Relaxed structures: Pm-3m TmAu(110) on Fm-3m Au(100)

3 cells of TmAu(110) on 6 of Au(100), with [1-11] along [011]; the film is strained by +1.5% and −4.3% in the plane and +1.6% along its normal. The learned potential PET-MAD placed the film on the substrate, for up to three pairs of terminations. DFT then relaxed up to 6 Å on each side of the interface, with the rest of the substrate held and the rest of the film rigid, and the same atoms of each slab alone.

The interface (51 Au and 15 Tm atoms), relaxed in r2SCAN+rVV10:
66
Lattice="5.8147 0 0 0 8.722 0 0 0 38.4" pbc="T T F"
Au 1.456 1.448 7.567
Au 4.364 1.448 7.567
Au 1.456 4.355 7.567
Au 4.364 4.355 7.567
Au 1.456 7.262 7.567
Au 4.364 7.262 7.567
Au 0.001 2.9 9.604
Au 2.908 2.9 9.604
Au 0.001 5.807 9.604
Au 2.908 5.807 9.604
Au 0.001 8.715 9.604
Au 2.908 8.715 9.604
Au 1.46 1.457 11.671
Au 4.368 1.457 11.671
Au 1.46 4.364 11.671
Au 4.368 4.364 11.671
Au 1.46 7.271 11.671
Au 4.368 7.271 11.671
Au 2.913 0.007 13.699
Au 5.8 0.009 13.727
Au 0.006 2.911 13.717
Au 2.91 2.912 13.719
Au 0.008 5.816 13.702
Au 2.94 5.813 13.728
Au 1.467 7.275 15.707
Au 4.334 1.447 15.781
Au 1.421 1.456 15.774
Au 1.491 4.369 15.767
Au 4.394 4.368 15.795
Au 4.373 7.268 15.819
Au 0.188 5.851 17.796
Au 2.769 8.697 17.792
Au 5.801 2.829 17.866
Au 2.872 2.984 17.869
Au 3.112 5.821 18.067
Au 5.665 8.713 18.058
Tm 1.499 7.277 20.022
Tm 3.625 1.424 20.058
Tm 5.231 4.41 20.085
Au 0.682 1.519 20.417
Au 2.358 4.317 20.444
Au 4.407 7.273 20.375
Au 2.513 0.067 22.544
Au 0.507 5.771 22.575
Au 4.413 2.917 22.675
Tm 3.411 5.849 22.718
Tm 5.421 8.71 22.71
Tm 1.508 2.911 22.756
Au 0.539 1.461 25.186
Tm 3.446 1.461 25.186
Au 2.477 4.369 25.186
Tm 5.384 4.369 25.186
Tm 1.508 7.276 25.186
Au 4.415 7.276 25.186
Tm 5.382 0.006 27.751
Tm 1.506 2.914 27.751
Tm 3.444 5.821 27.751
Au 2.475 0.008 28.044
Au 4.413 2.916 28.044
Au 0.537 5.823 28.044
Au 0.532 1.462 30.162
Au 2.471 4.369 30.162
Au 4.409 7.277 30.162
Tm 3.439 1.462 30.543
Tm 5.378 4.369 30.543
Tm 1.501 7.277 30.543

The strained slab of Pm-3m TmAu(110) alone (15 Au and 15 Tm atoms), relaxed in r2SCAN+rVV10:
30
Lattice="5.8147 0 0 0 8.722 0 0 0 24" pbc="T T F"
Tm 3.445 1.459 6.878
Tm 5.383 4.367 6.878
Tm 1.507 7.274 6.878
Au 0.537 1.459 7.189
Au 2.476 4.366 7.189
Au 4.414 7.274 7.189
Au 2.476 0.005 9.366
Au 4.414 2.912 9.366
Au 0.538 5.82 9.366
Tm 5.384 0.005 9.516
Tm 1.507 2.912 9.516
Tm 3.446 5.82 9.516
Au 0.54 1.459 11.983
Tm 3.448 1.459 11.983
Au 2.479 4.366 11.983
Tm 5.386 4.366 11.983
Tm 1.51 7.274 11.983
Au 4.417 7.274 11.983
Tm 5.384 0.004 14.548
Tm 1.508 2.911 14.548
Tm 3.446 5.818 14.548
Au 2.477 0.006 14.841
Au 4.415 2.913 14.841
Au 0.539 5.82 14.841
Au 0.534 1.459 16.959
Au 2.473 4.367 16.959
Au 4.411 7.274 16.959
Tm 3.441 1.459 17.34
Tm 5.38 4.367 17.34
Tm 1.503 7.274 17.34
